Relaxed surfaces of K4Te3S3 (P1)

Miller indices refer to the conventional cell with roughly a = 6.4 Å, b = 6.4 Å, c = 7.7 Å, alpha = 89.5°, beta = 89.5°, gamma = 106.8°. A slab's termination, or an adsorbate's site, needn't be the most stable one. Unless it was free, the lattice is the bulk crystal's, which may come from another functional.

A (010) slab (12 K, 9 S and 9 Te atoms), relaxed in r2SCAN+rVV10 with the first 15 atoms held:
30
Lattice="6.4751 0 0 0.0547 7.6759 0 0 0 33.3468" pbc="T T F"
S 2.191 0.29 12.8
K 5.31 1.504 13.123
S 0.649 4.119 14.002
K 4.089 5.542 14.074
Te 2.285 2.647 15.017
K 1.36 7.058 15.826
S 4.567 0.343 16.092
Te 2.929 4.258 17.204
K 6.147 2.996 17.257
Te 5.242 6.527 17.934
S 0.362 0.332 19.022
K 3.481 1.547 19.345
S 5.294 4.162 20.223
K 2.26 5.584 20.295
Te 0.455 2.69 21.239
S 3.132 5.33 7.374
K 6.433 5.653 7.791
Te 3.911 3.33 8.405
K 3.338 7.381 9.771
S 6.413 0.376 9.93
Te 4.712 4.234 10.896
K 1.484 2.959 11.08
Te 0.601 6.493 11.686
K 5.939 7.064 21.972
S 2.699 0.376 22.19
K 4.19 3.139 23.242
Te 1.016 4.325 23.477
Te 3.356 6.846 24.208
S 4.466 0.903 25.399
K 1.137 1.419 25.453

A (010) slab (24 K, 18 S and 18 Te atoms), relaxed in r2SCAN+rVV10 with the first 32 atoms held:
60
Lattice="7.6761 0 0 -0.0923 12.9499 0 0 0 34.2252" pbc="T T F"
Te 6.518 1.279 12.59
Te 6.472 7.754 12.59
S 0.289 6.115 13.679
S 0.243 12.59 13.679
K 1.526 3.005 14.002
K 1.48 9.48 14.002
S 4.154 1.21 14.88
S 4.107 7.685 14.88
K 5.554 4.255 14.952
K 5.508 10.73 14.952
Te 2.647 6.039 15.896
Te 2.6 12.514 15.896
K 7.098 0.52 16.704
K 7.052 6.995 16.704
S 0.359 3.741 16.97
S 0.313 10.216 16.97
K 3.023 2.179 18.135
Te 4.262 5.406 18.082
K 2.977 8.654 18.135
Te 4.216 11.881 18.082
Te 6.548 3.109 18.812
Te 6.502 9.584 18.812
S 0.365 1.47 19.9
S 0.319 7.945 19.9
K 1.556 4.835 20.223
K 1.51 11.31 20.223
S 4.183 3.04 21.102
S 4.137 9.515 21.102
K 5.584 6.085 21.174
K 5.538 12.56 21.174
Te 2.723 1.394 22.118
Te 2.676 7.869 22.118
S 5.891 5.287 7.918
S 4.707 12.404 8.523
K 5.995 2.29 8.653
K 2.584 1.659 8.774
Te 3.687 5.057 8.829
K 5.508 8.206 8.872
Te 3.052 10.866 9.327
K 7.411 5.04 10.719
K 7.172 11.518 10.674
S 0.448 1.862 10.816
S 0.35 8.392 10.82
Te 4.258 3.531 11.464
Te 4.139 10.031 11.727
K 2.973 6.743 12.032
K 3.051 0.277 12.116
K 7.095 2.339 22.934
S 0.386 5.539 23.005
S 0.341 12.077 22.987
K 7.191 8.787 23.229
K 3.109 10.584 24.187
K 3.048 4.155 24.295
Te 4.246 7.306 24.344
Te 4.294 0.884 24.372
Te 6.988 5.054 25.093
Te 6.833 11.651 25.053
S 0.511 3.163 25.842
S 0.756 10.353 26.218
K 1.639 0.467 26.692

A (100) slab (12 K, 9 S and 9 Te atoms), relaxed in r2SCAN+rVV10 with the first 14 atoms held:
30
Lattice="6.4853 0 0 -0.0353 7.6761 0 0 0 33.2651" pbc="T T F"
Te 2.401 3.438 12.84
K 5.564 2.131 13.061
K 4.281 6.154 13.992
S 0.846 7.335 14.124
Te 2.463 1.153 15.249
S 4.63 3.528 15.962
K 1.535 4.674 15.951
K 6.198 0.591 17.139
S 3.017 7.339 17.129
Te 5.133 4.991 17.828
Te 0.574 3.384 19.052
K 3.738 2.077 19.273
K 2.455 6.099 20.204
S 5.505 7.28 20.336
K 6.436 6.129 7.831
S 3.093 6.882 7.761
Te 4.383 0.908 8.899
S 0.016 3.561 9.724
K 3.439 4.484 9.745
K 1.575 0.663 10.856
S 4.827 7.413 10.956
Te 0.498 5.051 11.582
Te 0.678 1.087 21.422
S 2.947 3.422 22.147
K 6.212 4.53 22.333
K 4.362 0.471 23.231
S 1.274 7.213 23.219
Te 3.262 4.665 24.196
K 1.437 1.891 25.323
Te 4.698 2.905 25.762

A (001) slab (8 K, 6 S and 6 Te atoms), relaxed in r2SCAN+rVV10 with the first 8 atoms held:
20
Lattice="6.4751 0 0 -1.8295 6.2219 0 0 0 29.7823" pbc="T T F"
Te 4.649 3.833 12.731
S 2.369 0.63 12.847
K 1.392 3.877 13.993
Te 4.005 1.635 14.327
K -1.274 5.955 15.456
S -0.188 2.694 16.638
S 2.082 5.624 16.668
K 3.026 2.421 17.596
K -1.236 5.856 7.981
S -0.138 2.79 8.929
S 2.117 5.748 8.979
K 3.152 2.541 9.707
Te 0.575 4.556 10.468
K 5.8 0.747 11.43
Te 0.449 4.525 18.114
K 5.67 0.635 19.189
S 2.234 0.641 20.194
Te 4.663 3.754 20.747
K 1.387 4.176 21.587
Te 3.555 1.566 21.98

A (10-1) slab (12 K, 9 S and 9 Te atoms), relaxed in r2SCAN+rVV10 with the first 10 atoms held:
30
Lattice="6.4853 0 0 -1.8619 9.8324 0 0 0 29.4753" pbc="T T F"
K 1.535 9.151 12.63
S 4.63 8.269 13.362
Te 0.51 0.75 13.884
Te 2.463 5.979 14.31
S 0.881 4.109 14.382
K 4.317 3.11 15.026
Te 2.436 0.278 15.848
K -0.287 6.737 16.13
S 3.052 6.011 16.709
K 3.738 9.237 16.846
K 3.203 4.765 7.879
S -0.105 4.424 8.523
Te 0.543 6.723 8.902
Te 4.312 1.918 9.505
S 2.718 0.131 9.639
K 4.388 9.073 10.248
Te 2.388 6.251 10.911
K 1.485 2.821 11.2
S 4.811 2.219 11.845
K -0.899 5.397 11.94
K 1.556 3.174 17.556
S 4.744 2.385 18.188
Te 5.257 4.652 18.904
S -0.915 7.968 19.118
Te 0.726 9.778 19.106
K 2.151 6.803 19.877
K 0.003 0.301 21.206
K 3.539 2.808 21.247
Te 0.32 4.056 21.155
S 1.49 9.57 21.421

A (1-11) slab (12 K, 9 S and 9 Te atoms), relaxed in r2SCAN+rVV10 with the first 10 atoms held:
30
Lattice="7.7649 0 0 3.8158 9.2717 0 0 0 27.6781" pbc="T T F"
K 3.825 6.361 12.075
K 7.888 1.691 12.545
S 1.936 4.182 13.638
S 5.995 4.194 13.566
Te 7.834 5.775 13.914
Te 5.853 8.439 14.019
S 9.687 8.485 14.158
K 4.068 1.887 14.862
Te 7.655 0.04 15.575
K 4.046 5.789 15.603
K 7.402 9.185 8.078
K 3.856 4.852 8.363
S 9.749 7.14 9.276
Te 5.922 2.161 9.419
S 5.756 7.037 9.576
Te 3.884 8.659 9.581
S 2.003 2.21 9.839
K 7.897 4.809 10.559
Te 3.884 2.928 11.182
K 8.03 8.71 11.411
K 7.853 3.47 16.323
K 7.852 8.021 16.894
S 5.797 1.265 17.796
S 2.011 1.308 17.878
Te 3.92 2.751 18.336
S 5.831 5.421 18.265
Te 9.775 5.592 18.787
K 4.214 8.17 18.945
K 7.611 2.925 19.724
Te 7.36 6.311 19.905

A (01-1) slab (12 K, 9 S and 9 Te atoms), relaxed in r2SCAN+rVV10 with the first 10 atoms held:
30
Lattice="6.4751 0 0 1.8842 9.8475 0 0 0 29.408" pbc="T T F"
K 3.19 3.839 12.63
S 6.451 4.415 13.443
Te 0.596 2.095 13.928
Te 4.169 6.88 14.066
S 2.533 8.663 14.209
K 5.974 9.72 15.163
S 2.246 2.556 15.707
K 1.556 5.735 16.021
K 5.365 3.293 16.725
Te 4.813 6.747 16.778
K 5.08 7.857 8.082
S 1.756 8.238 8.629
Te 2.444 5.949 9.056
Te 4.078 1.183 9.241
S 2.441 2.892 9.591
K 5.984 3.807 10.283
S 4.062 6.428 10.814
K 3.349 9.698 11.109
Te 4.747 0.744 11.877
K 7.26 7.161 11.881
K 3.205 9.837 17.443
S 4.59 0.533 18.237
Te 7.127 8.097 18.825
Te 2.405 2.953 19.032
S 7.191 4.694 18.977
K 3.552 5.979 20.052
S 2.122 8.745 20.675
K 6.13 2.142 20.77
K 5.176 9.509 21.189
Te 2.949 3.001 21.779

A (011) slab (12 K, 9 S and 9 Te atoms), relaxed in r2SCAN+rVV10 with the first 10 atoms held:
30
Lattice="6.4751 0 0 -1.7748 9.9141 0 0 0 29.2701" pbc="T T F"
K 4.035 2.732 12.597
S 4.567 5.927 12.614
K 1.306 5.012 13.009
S 0.594 1.579 13.434
K 3.481 8.906 14.391
S 0.362 7.758 14.902
Te 5.187 5.921 14.984
Te 2.23 1.07 15.149
Te 2.874 3.697 15.84
K -0.382 2.747 16.673
S -0.168 2.033 7.882
K 4.333 8.816 7.977
K 3.14 1.42 8.233
S 0.802 7.674 8.313
K -0.812 4.967 9.285
S 2.177 3.77 10.15
Te 0.503 1.963 10.226
Te 2.23 7.051 10.163
Te 2.859 9.63 11.034
K -0.351 8.717 11.882
S 2.75 9.767 17.437
K 2.121 6.601 17.484
K -0.448 8.967 17.899
S 5.287 5.512 18.389
K 3.375 2.843 19.187
S 0.336 1.824 19.567
Te 5.173 0.056 19.759
Te 0.374 4.961 20.152
Te 1.059 7.597 20.882
K 4.292 6.852 21.298

A (101) slab (12 K, 9 S and 9 Te atoms), relaxed in r2SCAN+rVV10 with the first 10 atoms held:
30
Lattice="6.4853 0 0 1.7914 9.9172 0 0 0 29.0623" pbc="T T F"
S 6.421 7.179 12.588
K 4.281 0.543 12.697
K 3.326 8.079 13.298
S 0.846 1.381 13.54
K 5.529 3.974 14.261
Te 2.366 5.132 14.907
Te 6.924 7.151 14.959
Te 2.428 1.841 15.354
S 4.808 9.419 15.885
K 6.163 0.219 16.474
S 6.307 1.197 7.885
K 6.164 4.262 8.226
K 3.27 2.024 8.435
S 2.676 5.205 8.714
K 7.536 7.997 9.235
Te 4.222 9.057 10.045
Te 0.475 1.146 10.209
Te 4.208 5.78 10.54
S 4.808 3.442 11.116
K 1.511 4.133 11.707
S 4.673 3.238 17.34
K 4.201 6.522 17.52
K 1.504 4.047 18.133
S 7.227 7.39 18.365
K 3.586 0.118 18.961
Te 4.997 3.142 19.725
Te 0.428 1.152 19.9
Te 2.299 7.856 20.164
S 3.055 5.555 20.556
K 6.223 5.971 21.21

A (11-2) slab (16 K, 12 S and 12 Te atoms), relaxed in r2SCAN+rVV10 with the first 12 atoms held:
40
Lattice="10.3768 0 0 0.0248 10.8651 0 0 0 26.9986" pbc="T T F"
K 9.773 10.023 12.743
K 6.142 4.463 12.889
S 6.864 1.251 13.12
S 3.664 6.709 13.122
Te 8.942 6.661 13.239
S 1.742 1.354 13.266
Te 2.958 9.018 13.336
Te 2.343 3.717 13.499
K 6.393 8.944 13.733
K 9.383 3.24 13.795
K 4.566 1.905 15.486
K 0.96 7.211 15.632
S 2.007 7.084 7.996
Te 2.44 9.394 8.218
K 9.527 8.659 8.582
K 4.604 7.251 10.007
K 0.701 1.945 10.214
S 1.568 9.726 10.454
S 8.68 3.807 10.617
Te 8.142 6.143 10.646
S 7.086 9.424 10.573
Te 7.452 0.977 10.786
Te 3.439 3.852 10.864
K 1.211 6.361 11.013
K 4.197 0.528 11.226
S 8.847 9.502 15.841
S 6.929 4.043 15.928
Te 3.645 9.377 16.051
Te 8.111 0.935 16.229
K 4.279 5.9 16.328
Te 7.569 6.387 16.279
S 1.527 4.239 16.539
K 1.081 0.774 16.738
K 6.507 9.458 18.223
K 9.425 4.42 18.363
S 3.535 1.695 18.496
S 6.982 6.441 18.63
Te 2.529 3.83 18.718
Te 8.666 1.144 18.953
K 6.023 3.439 19.012

A (-111) slab (12 K, 9 S and 9 Te atoms), relaxed in r2SCAN+rVV10 with the first 10 atoms held:
30
Lattice="7.7649 0 0 3.7989 9.258 0 0 0 27.7837" pbc="T T F"
K 7.958 5.496 12.082
Te 7.834 8.966 12.423
K 8.012 1.28 13.039
S 5.995 8.054 13.76
S 9.701 8.116 13.798
Te 3.781 5.469 14.061
Te 5.928 3.699 14.292
S 1.997 3.846 14.3
K 3.9 1.121 15.495
K 7.888 6.173 15.702
K 4.402 2.735 8.078
Te 3.971 6.05 8.192
K 8.113 7.559 8.9
S 2.169 5.094 9.466
S 5.827 5.328 9.528
Te 7.74 2.48 9.573
Te 2.123 0.756 9.777
S 5.948 0.937 10.142
K 3.898 7.525 11.23
K 3.945 3.209 11.519
K 3.899 8.366 16.386
Te 7.954 2.591 16.705
K 4.056 4.161 17.373
S 2.066 1.771 18.033
S 6.16 1.725 18.114
S 5.875 6.718 18.325
Te 7.743 8.278 18.426
Te 9.891 6.603 18.983
K 7.501 4.294 19.546
K 4.313 9.071 19.835

A (1-10) slab (12 K, 9 S and 9 Te atoms), relaxed in r2SCAN+rVV10 with the first 10 atoms held:
30
Lattice="7.6761 0 0 0.0759 7.7645 0 0 0 29.5554" pbc="T T F"
K 6.286 7.51 12.968
K 0.714 3.858 13.343
Te 3.503 1.803 13.792
S 3.658 5.733 13.881
Te 5.119 3.934 14.593
Te 1.294 7.609 15.196
S 7.407 1.698 15.792
S 7.477 5.756 15.858
K 4.819 7.595 16.346
K 2.211 3.622 16.587
K 6.084 3.378 8.141
K 0.82 0.049 8.344
Te 3.511 5.587 8.298
S 3.52 1.743 8.904
Te 5.096 7.646 9.302
Te 1.28 3.701 9.993
S 7.442 5.569 10.502
S 7.434 1.889 10.754
K 4.692 3.816 11.21
K 2.297 7.463 11.427
K 6.265 3.646 18.168
K 0.685 7.712 18.475
Te 3.523 5.708 19.032
S 3.58 1.876 19.118
Te 5.075 0.079 19.8
Te 1.245 3.809 20.443
S 7.382 1.939 20.885
S 7.421 5.662 20.919
K 4.954 3.728 21.486
K 2.05 7.732 21.571
